Relaxed structures from a DFT study of interstitial H at the Si core of the Lomer edge dislocation in SiC (F-43m)

They can include metastable forms and reference structures, such as a clean host or a free molecule. Learned potentials proposed many of the starting structures, and made any amorphous part.

The defect in the dipole's cell (C280HSi280, charge +1), relaxed in r2SCAN:
561
Lattice="15.3561 -15.482 -1.5404 15.3562 15.482 1.5401 0 0 12.3218" pbc="T T T"
Si 15.31 -13.82 0
C 13.914 -12.651 0
C 16.966 -12.724 0
Si 15.747 -9.396 0
Si 18.827 -9.442 0
Si 12.737 -9.32 0.001
Si 9.729 -9.209 0.001
C 20.433 -8.355 0
C 14.276 -8.263 0
C 17.314 -8.305 0
C 8.187 -8.194 0.001
C 11.27 -8.206 0.001
Si 6.649 -5.163 0
Si 9.726 -5.163 0
Si 12.738 -5.073 0.001
Si 15.736 -4.991 0.001
Si 18.824 -4.95 0
Si 21.967 -4.881 0
Si 25.12 -4.881 0
C 8.187 -4.169 -0.004
C 5.18 -4.056 0.001
C 11.195 -4.056 0.001
C 14.167 -3.908 0.002
C 17.218 -3.862 0
C 20.341 -3.792 0
C 26.746 -3.793 0
C 23.544 -3.695 0
Si 7.036 -1.03 0.013
Si 9.338 -1.03 0.013
Si 4.166 -0.677 0.005
Si 12.208 -0.677 0.005
Si 1.117 -0.584 0.001
Si 15.258 -0.584 0.001
Si 18.36 -0.517 0
Si 28.727 -0.517 0
Si 21.553 -0.366 0
Si 25.535 -0.366 0
C 15.064 -14.906 1.54
Si 14.072 -11.564 1.541
Si 17.121 -11.631 1.54
C 18.759 -10.561 1.54
C 15.663 -10.489 1.54
C 12.676 -10.373 1.541
Si 8.187 -7.184 1.54
Si 11.272 -7.187 1.54
Si 14.288 -7.196 1.54
Si 17.327 -7.194 1.541
Si 20.436 -7.205 1.54
Si 23.544 -7.209 1.54
C 6.642 -6.173 1.54
C 9.733 -6.173 1.54
C 12.776 -6.116 1.54
C 15.789 -6.083 1.541
C 18.868 -6.077 1.54
C 21.989 -6.038 1.54
Si 8.187 -3.173 1.542
Si 5.247 -3.015 1.543
Si 11.128 -3.015 1.543
Si 14.047 -2.823 1.541
Si 17.101 -2.76 1.541
Si 20.259 -2.668 1.54
Si 26.828 -2.668 1.54
Si 23.544 -2.539 1.54
C 6.77 -2.048 1.54
C 9.604 -2.048 1.54
C 3.926 -1.759 1.541
C 12.448 -1.759 1.541
C 15.467 -1.671 1.541
C 18.562 -1.613 1.54
C 28.525 -1.613 1.54
C 21.773 -1.481 1.54
C 25.315 -1.481 1.54
Si 6.232 1.44 1.544
Si 10.143 1.44 1.544
Si 3.043 1.599 1.542
Si 13.332 1.599 1.542
Si 16.421 1.662 1.541
Si 19.441 1.757 1.54
Si 27.647 1.758 1.54
Si 22.255 2.085 1.54
Si 24.832 2.085 1.54
C 8.187 2.406 1.54
C 4.778 2.655 1.54
C 11.597 2.655 1.54
C 14.765 2.758 1.54
C 17.817 2.83 1.54
C 20.702 3.048 1.54
C 26.386 3.048 1.54
C 23.544 3.322 1.54
Si 6.622 5.945 1.54
Si 9.752 5.945 1.54
Si 12.903 6.04 1.541
Si 15.984 6.085 1.541
Si 18.994 6.162 1.541
Si 22.002 6.273 1.541
C 8.187 7.108 1.54
C 11.298 7.126 1.54
C 14.417 7.177 1.541
C 17.455 7.219 1.541
C 20.461 7.276 1.541
Si 18.993 10.409 1.541
Si 12.907 10.531 1.541
Si 15.994 10.49 1.541
C 14.513 11.62 1.541
C 17.564 11.574 1.542
Si 15.31 -13.82 3.08
C 13.914 -12.652 3.081
C 16.966 -12.724 3.081
Si 15.746 -9.396 3.08
Si 18.827 -9.442 3.08
Si 12.736 -9.319 3.08
Si 9.729 -9.208 3.081
C 20.432 -8.356 3.081
C 14.275 -8.263 3.08
C 17.313 -8.305 3.08
C 8.187 -8.193 3.081
C 11.269 -8.205 3.081
Si 6.648 -5.161 3.081
Si 9.726 -5.161 3.081
Si 12.737 -5.072 3.081
Si 15.735 -4.99 3.081
Si 18.824 -4.95 3.081
Si 21.967 -4.881 3.081
Si 25.12 -4.881 3.081
C 8.187 -4.174 3.081
C 5.178 -4.057 3.081
C 11.197 -4.057 3.081
C 14.166 -3.907 3.081
C 17.217 -3.861 3.081
C 20.341 -3.792 3.08
C 26.746 -3.793 3.081
C 23.544 -3.695 3.081
Si 7.037 -1.035 3.081
Si 9.338 -1.036 3.081
Si 4.171 -0.676 3.081
Si 12.203 -0.676 3.081
Si 1.12 -0.583 3.081
Si 15.255 -0.583 3.081
Si 18.359 -0.517 3.081
Si 28.729 -0.517 3.08
Si 21.552 -0.366 3.081
Si 25.535 -0.366 3.08
C 5.895 0.377 3.081
C 10.48 0.377 3.081
C 2.796 0.515 3.081
C 13.579 0.515 3.081
C 16.667 0.576 3.081
C 19.763 0.673 3.081
C 27.325 0.673 3.08
C 22.725 1.068 3.08
C 24.362 1.068 3.08
Si 8.187 3.579 3.081
Si 4.906 3.763 3.081
Si 11.469 3.763 3.081
Si 14.61 3.851 3.081
Si 17.659 3.918 3.081
Si 20.61 4.099 3.081
Si 26.478 4.099 3.081
Si 23.544 4.286 3.081
C 6.596 4.78 3.081
C 9.778 4.78 3.081
C 12.972 4.92 3.081
C 16.068 4.993 3.081
C 19.055 5.109 3.081
C 22.014 5.27 3.081
C 25.074 5.27 3.081
Si 11.295 8.277 3.081
Si 14.404 8.288 3.081
Si 17.443 8.286 3.08
Si 20.459 8.295 3.08
C 9.742 9.444 3.081
C 12.863 9.405 3.081
C 15.942 9.399 3.081
C 18.954 9.366 3.08
Si 14.63 12.722 3.081
Si 17.684 12.659 3.082
C 16.263 13.811 3.081
C 15.063 -14.906 4.621
Si 14.071 -11.563 4.62
Si 17.12 -11.63 4.62
C 18.758 -10.561 4.621
C 15.662 -10.488 4.62
C 12.676 -10.373 4.62
Si 8.187 -7.184 4.621
Si 11.272 -7.187 4.621
Si 14.288 -7.196 4.621
Si 17.327 -7.194 4.62
Si 20.436 -7.205 4.621
Si 23.544 -7.209 4.621
C 6.642 -6.173 4.621
C 9.733 -6.173 4.621
C 12.776 -6.116 4.621
C 15.789 -6.083 4.62
C 18.868 -6.077 4.621
C 21.989 -6.038 4.621
Si 8.187 -3.173 4.62
Si 5.247 -3.015 4.618
Si 11.128 -3.015 4.618
Si 14.047 -2.823 4.62
Si 17.101 -2.76 4.62
Si 20.259 -2.668 4.621
Si 26.828 -2.668 4.621
Si 23.544 -2.539 4.621
C 6.77 -2.048 4.621
C 9.604 -2.048 4.621
C 3.926 -1.759 4.62
C 12.448 -1.759 4.62
C 15.467 -1.671 4.621
C 18.562 -1.613 4.621
C 28.525 -1.613 4.621
C 21.773 -1.481 4.621
C 25.315 -1.481 4.621
Si 6.232 1.44 4.617
Si 10.143 1.44 4.618
Si 3.043 1.599 4.62
Si 13.332 1.599 4.62
Si 16.421 1.662 4.621
Si 19.441 1.757 4.621
Si 27.647 1.758 4.621
Si 22.255 2.084 4.621
Si 24.832 2.084 4.621
C 8.187 2.406 4.621
C 4.778 2.655 4.621
C 11.597 2.655 4.621
C 14.765 2.758 4.621
C 17.817 2.83 4.621
C 20.702 3.048 4.621
C 26.386 3.048 4.621
C 23.544 3.322 4.621
Si 6.622 5.945 4.621
Si 9.752 5.945 4.621
Si 12.904 6.04 4.62
Si 15.985 6.086 4.62
Si 18.994 6.163 4.621
Si 22.002 6.274 4.621
C 8.187 7.108 4.621
C 11.298 7.126 4.621
C 14.417 7.177 4.621
C 17.456 7.219 4.621
C 20.462 7.277 4.621
Si 18.994 10.41 4.621
Si 12.908 10.532 4.621
Si 15.996 10.492 4.621
C 14.514 11.621 4.621
C 17.565 11.575 4.621
Si 7.036 -1.03 6.148
Si 9.338 -1.03 6.148
Si 15.306 -13.82 6.16
C 13.912 -12.651 6.161
C 16.962 -12.722 6.16
Si 15.747 -9.396 6.161
Si 18.827 -9.442 6.161
Si 12.737 -9.32 6.161
Si 9.729 -9.209 6.161
C 20.432 -8.355 6.161
C 14.275 -8.263 6.161
C 17.313 -8.305 6.161
C 8.187 -8.194 6.161
C 11.269 -8.206 6.16
Si 6.649 -5.163 6.161
Si 9.726 -5.163 6.161
Si 12.738 -5.073 6.161
Si 15.736 -4.991 6.16
Si 18.824 -4.95 6.161
Si 21.967 -4.881 6.161
Si 25.12 -4.881 6.161
C 8.187 -4.169 6.165
C 5.18 -4.056 6.16
C 11.195 -4.056 6.16
C 14.167 -3.908 6.16
C 17.218 -3.862 6.161
C 20.341 -3.792 6.161
C 26.746 -3.793 6.161
C 23.544 -3.695 6.161
Si 4.166 -0.677 6.157
Si 12.208 -0.677 6.157
Si 1.117 -0.584 6.16
Si 15.258 -0.584 6.16
Si 18.36 -0.517 6.161
Si 28.727 -0.517 6.161
Si 21.553 -0.366 6.161
Si 25.535 -0.366 6.161
C 5.891 0.376 6.16
C 10.484 0.376 6.16
C 2.793 0.515 6.161
C 13.581 0.515 6.161
C 16.668 0.576 6.161
C 19.763 0.672 6.161
C 27.324 0.673 6.161
C 22.725 1.068 6.161
C 24.362 1.068 6.161
Si 8.187 3.576 6.16
Si 4.904 3.764 6.159
Si 11.47 3.764 6.159
Si 14.611 3.852 6.16
Si 17.66 3.918 6.16
Si 20.61 4.099 6.161
Si 26.478 4.099 6.161
Si 23.544 4.286 6.161
C 6.596 4.779 6.162
C 9.778 4.779 6.162
C 12.973 4.921 6.161
C 16.069 4.994 6.161
C 19.055 5.109 6.161
C 22.014 5.27 6.161
C 25.073 5.27 6.161
Si 11.295 8.277 6.161
Si 14.404 8.288 6.161
Si 17.443 8.286 6.161
Si 20.459 8.295 6.161
C 9.742 9.444 6.161
C 12.863 9.405 6.161
C 15.942 9.399 6.161
C 18.954 9.366 6.161
Si 14.63 12.722 6.161
Si 17.684 12.659 6.16
C 16.263 13.811 6.161
C 15.055 -14.905 7.701
Si 14.071 -11.564 7.701
Si 17.119 -11.63 7.701
C 18.758 -10.561 7.701
C 15.662 -10.488 7.701
C 12.676 -10.373 7.701
Si 8.187 -7.187 7.701
Si 11.274 -7.189 7.701
Si 14.289 -7.197 7.701
Si 17.327 -7.194 7.701
Si 20.436 -7.205 7.701
Si 23.544 -7.209 7.701
C 6.641 -6.176 7.7
C 9.734 -6.176 7.7
C 12.777 -6.117 7.701
C 15.789 -6.083 7.701
C 18.869 -6.077 7.701
C 21.989 -6.038 7.701
Si 8.187 -3.185 7.71
Si 5.237 -3.026 7.697
Si 11.138 -3.026 7.697
Si 14.054 -2.828 7.699
Si 17.104 -2.762 7.701
Si 20.26 -2.668 7.701
Si 26.827 -2.668 7.701
Si 23.544 -2.539 7.701
C 6.778 -2.044 7.702
C 9.596 -2.044 7.702
C 3.922 -1.763 7.699
C 12.453 -1.762 7.699
C 15.471 -1.672 7.701
C 18.564 -1.613 7.701
C 28.524 -1.613 7.701
C 21.773 -1.481 7.701
C 25.314 -1.482 7.701
Si 6.215 1.439 7.692
Si 10.159 1.439 7.693
Si 3.035 1.601 7.698
Si 13.34 1.6 7.699
Si 16.425 1.662 7.701
Si 19.442 1.757 7.701
Si 27.645 1.758 7.701
Si 22.255 2.085 7.701
Si 24.832 2.085 7.701
C 8.187 2.401 7.705
C 4.772 2.657 7.701
C 11.602 2.657 7.701
C 14.768 2.76 7.701
C 17.819 2.831 7.701
C 20.702 3.049 7.701
C 26.385 3.049 7.701
C 23.544 3.322 7.701
Si 6.622 5.945 7.701
Si 9.753 5.945 7.701
Si 12.904 6.04 7.701
Si 15.984 6.085 7.701
Si 18.994 6.162 7.701
Si 22.002 6.273 7.701
C 8.187 7.108 7.701
C 11.298 7.126 7.701
C 14.417 7.177 7.701
C 17.455 7.219 7.701
C 20.461 7.276 7.701
Si 18.993 10.409 7.701
Si 12.907 10.531 7.701
Si 15.994 10.49 7.7
C 14.513 11.62 7.701
C 17.564 11.574 7.7
Si 15.306 -13.82 9.242
C 13.912 -12.651 9.242
C 16.962 -12.722 9.242
Si 15.747 -9.396 9.242
Si 18.827 -9.442 9.242
Si 12.737 -9.32 9.242
Si 9.729 -9.209 9.242
C 20.432 -8.355 9.241
C 14.276 -8.263 9.242
C 17.314 -8.305 9.241
C 8.187 -8.194 9.242
C 11.27 -8.206 9.242
Si 6.645 -5.171 9.242
Si 9.729 -5.17 9.242
Si 12.74 -5.075 9.242
Si 15.737 -4.992 9.241
Si 18.825 -4.951 9.241
Si 21.968 -4.881 9.241
Si 25.12 -4.881 9.241
C 8.187 -4.182 9.242
C 5.179 -4.058 9.242
C 11.196 -4.058 9.242
C 14.167 -3.908 9.241
C 17.218 -3.862 9.241
C 20.342 -3.792 9.241
C 26.746 -3.793 9.241
C 23.544 -3.695 9.241
Si 6.834 -1.097 9.242
Si 9.54 -1.097 9.242
Si 4.113 -0.685 9.242
Si 12.261 -0.685 9.242
Si 1.103 -0.585 9.242
Si 15.272 -0.585 9.241
Si 18.364 -0.517 9.241
Si 28.723 -0.517 9.241
Si 21.554 -0.366 9.241
Si 25.534 -0.366 9.241
H 8.188 -0.292 9.242
C 5.843 0.382 9.242
C 10.531 0.382 9.242
C 2.769 0.52 9.242
C 13.605 0.52 9.242
C 16.676 0.577 9.241
C 19.766 0.673 9.241
C 27.321 0.673 9.241
C 22.726 1.068 9.241
C 24.361 1.068 9.241
Si 8.187 3.578 9.242
Si 4.904 3.765 9.242
Si 11.471 3.765 9.242
Si 14.612 3.852 9.241
Si 17.66 3.918 9.241
Si 20.61 4.099 9.241
Si 26.477 4.099 9.241
Si 23.544 4.286 9.241
C 6.596 4.779 9.242
C 9.779 4.779 9.242
C 12.973 4.921 9.241
C 16.069 4.994 9.242
C 19.055 5.109 9.241
C 22.014 5.27 9.241
C 25.073 5.27 9.241
Si 11.295 8.277 9.242
Si 14.404 8.288 9.241
Si 17.442 8.285 9.241
Si 20.457 8.293 9.241
C 9.742 9.444 9.241
C 12.862 9.405 9.241
C 15.942 9.399 9.241
C 18.954 9.365 9.241
Si 14.627 12.72 9.241
Si 17.677 12.654 9.239
C 16.26 13.81 9.241
C 15.063 -14.906 10.782
Si 14.072 -11.564 10.782
Si 17.12 -11.63 10.783
C 18.758 -10.561 10.782
C 15.662 -10.488 10.782
C 12.676 -10.373 10.782
Si 8.187 -7.187 10.782
Si 11.274 -7.189 10.782
Si 14.289 -7.197 10.782
Si 17.327 -7.194 10.782
Si 20.436 -7.205 10.782
Si 23.544 -7.209 10.782
C 6.641 -6.176 10.783
C 9.734 -6.176 10.783
C 12.777 -6.117 10.782
C 15.789 -6.083 10.782
C 18.869 -6.077 10.782
C 21.989 -6.038 10.782
Si 8.187 -3.186 10.773
Si 5.237 -3.026 10.786
Si 11.138 -3.025 10.786
Si 14.054 -2.828 10.784
Si 17.104 -2.762 10.782
Si 20.26 -2.668 10.782
Si 26.827 -2.668 10.782
Si 23.544 -2.539 10.782
C 6.778 -2.044 10.781
C 9.596 -2.044 10.781
C 3.922 -1.762 10.784
C 12.453 -1.762 10.784
C 15.471 -1.672 10.782
C 18.564 -1.613 10.782
C 28.524 -1.613 10.782
C 21.773 -1.481 10.782
C 25.314 -1.482 10.782
Si 6.215 1.439 10.791
Si 10.16 1.439 10.791
Si 3.035 1.601 10.785
Si 13.34 1.6 10.785
Si 16.425 1.662 10.782
Si 19.442 1.757 10.782
Si 27.645 1.758 10.782
Si 22.255 2.085 10.782
Si 24.832 2.085 10.782
C 8.187 2.401 10.778
C 4.772 2.657 10.782
C 11.602 2.657 10.782
C 14.768 2.76 10.782
C 17.819 2.831 10.782
C 20.702 3.049 10.782
C 26.385 3.049 10.782
C 23.544 3.322 10.782
Si 6.622 5.945 10.782
Si 9.753 5.945 10.782
Si 12.904 6.04 10.782
Si 15.984 6.085 10.782
Si 18.994 6.162 10.782
Si 22.002 6.273 10.782
C 8.187 7.108 10.782
C 11.298 7.126 10.782
C 14.417 7.177 10.782
C 17.455 7.219 10.782
C 20.461 7.276 10.782
Si 18.991 10.407 10.782
Si 12.907 10.531 10.782
Si 15.994 10.49 10.782
C 14.513 11.62 10.782
C 17.564 11.574 10.782
C 5.891 0.376 12.324
C 10.484 0.376 12.324
C 2.793 0.515 12.322
C 13.581 0.515 12.322
C 16.668 0.576 12.322
C 19.763 0.673 12.322
C 27.324 0.673 12.322
C 22.725 1.068 12.322
C 24.362 1.068 12.322
Si 8.187 3.576 12.323
Si 4.904 3.764 12.324
Si 11.47 3.764 12.324
Si 14.611 3.852 12.323
Si 17.66 3.918 12.322
Si 20.61 4.099 12.322
Si 26.478 4.099 12.322
Si 23.544 4.286 12.322
C 6.596 4.779 12.321
C 9.778 4.779 12.321
C 12.972 4.921 12.322
C 16.069 4.994 12.322
C 19.055 5.109 12.322
C 22.014 5.27 12.322
C 25.074 5.27 12.322
Si 11.295 8.277 12.322
Si 14.404 8.288 12.322
Si 17.442 8.285 12.322
Si 20.457 8.293 12.323
C 9.742 9.444 12.322
C 12.862 9.405 12.322
C 15.942 9.399 12.322
C 18.954 9.365 12.322
Si 14.627 12.72 12.322
Si 17.677 12.654 12.324
C 16.26 13.81 12.322
